Relaxed structures: Tl(0001) on Ta-ended Ta2N(0001) (ε-Fe2N structure)

The metal film is strained to fit the substrate, and the learned potential PET-MAD placed it. DFT then relaxed the substrate's upper half and the film's two nearest planes, with the rest of the film rigid.

The strained film alone (28 Tl atoms), relaxed in r2SCAN+rVV10:
28
Lattice="-7.9184 4.5717 0 -7.9184 -4.5717 0 0 0 30.3177" pbc="T T F"
Tl -9.543 -3.133 16.434
Tl -3.788 -1.15 16.429
Tl -7.226 -0.511 16.404
Tl -10.614 0.159 16.408
Tl -14.005 0.893 16.439
Tl -4.961 2.148 16.41
Tl -8.286 2.724 16.433
Tl -7.609 -2.367 19.128
Tl -11.006 -1.707 19.13
Tl -1.935 -0.419 19.129
Tl -5.341 0.245 19.115
Tl -8.733 0.879 19.131
Tl -12.104 1.552 19.131
Tl -6.463 3.52 19.127
Tl -7.94 -4.255 21.79
Tl -5.678 -1.643 21.79
Tl -9.072 -0.99 21.79
Tl -12.465 -0.337 21.79
Tl -3.416 0.97 21.79
Tl -6.809 1.623 21.79
Tl -10.203 2.276 21.79
Tl -9.449 -2.949 24.549
Tl -3.793 -0.99 24.549
Tl -7.186 -0.337 24.549
Tl -10.58 0.316 24.549
Tl -13.974 0.97 24.549
Tl -4.924 2.276 24.549
Tl -8.318 2.929 24.549

The substrate's slab alone (18 N and 36 Ta atoms), relaxed in r2SCAN+rVV10:
54
Lattice="-7.9184 4.5717 0 -7.9184 -4.5717 0 0 0 30.3177" pbc="T T F"
N -5.279 -3.048 5.5
N -7.918 -1.524 5.5
N -2.639 -1.524 5.5
N -7.918 1.523 5.5
N -2.639 1.524 5.5
N -5.278 3.048 5.5
Ta -7.015 -3.008 6.427
Ta -9.654 -1.565 6.427
Ta -4.375 -1.565 6.427
Ta -12.363 0 6.427
Ta -7.084 0 6.427
Ta -1.805 0 6.427
Ta -9.655 1.564 6.427
Ta -4.376 1.564 6.427
Ta -7.015 3.007 6.427
N -10.558 0 7.675
N -5.279 0 7.675
N 0 0 7.675
Ta -8.798 -3.049 8.859
Ta -11.437 -1.523 8.859
Ta -6.158 -1.523 8.859
Ta -14.078 0 8.859
Ta -8.799 0 8.859
Ta -3.52 0 8.859
Ta -11.437 1.523 8.859
Ta -6.158 1.523 8.859
Ta -8.798 3.049 8.859
N -5.279 -3.048 10.122
N -7.919 -1.524 10.122
N -2.64 -1.524 10.122
N -7.918 1.524 10.122
N -2.639 1.524 10.122
N -5.279 3.047 10.122
Ta -7.045 -3.058 11.36
Ta -9.684 -1.514 11.36
Ta -4.405 -1.514 11.36
Ta -12.306 -0.001 11.358
Ta -7.027 -0.001 11.358
Ta -1.748 0 11.358
Ta -9.684 1.513 11.36
Ta -4.405 1.513 11.36
Ta -7.045 3.058 11.36
N -10.559 0 12.604
N -5.28 0 12.604
N -0.001 0 12.604
Ta -8.843 -2.976 13.722
Ta -11.482 -1.596 13.722
Ta -6.203 -1.596 13.722
Ta -13.997 0 13.725
Ta -8.718 0 13.725
Ta -3.439 0 13.725
Ta -11.482 1.596 13.722
Ta -6.203 1.596 13.722
Ta -8.843 2.976 13.722

The strained film alone (28 Tl atoms), relaxed in r2SCAN+rVV10:
28
Lattice="-7.9184 4.5717 0 -7.9184 -4.5717 0 0 0 30.3177" pbc="T T F"
Tl -4.895 -1.553 16.232
Tl -8.289 -0.899 16.232
Tl -11.682 -0.246 16.232
Tl -15.076 0.407 16.232
Tl -2.633 1.06 16.232
Tl -6.026 1.713 16.232
Tl -9.42 2.366 16.232
Tl -8.665 -2.859 18.935
Tl -3.009 -0.899 18.935
Tl -6.403 -0.246 18.935
Tl -9.797 0.407 18.935
Tl -13.19 1.06 18.935
Tl -4.141 2.366 18.935
Tl -7.534 3.019 18.935
Tl -4.894 -1.553 21.528
Tl -8.288 -0.9 21.528
Tl -11.682 -0.247 21.528
Tl -15.075 0.406 21.528
Tl -2.632 1.059 21.528
Tl -6.026 1.712 21.528
Tl -9.419 2.365 21.528
Tl -8.665 -2.859 24.286
Tl -3.009 -0.9 24.286
Tl -6.403 -0.247 24.286
Tl -9.796 0.406 24.286
Tl -13.19 1.059 24.286
Tl -4.14 2.365 24.286
Tl -7.534 3.019 24.286
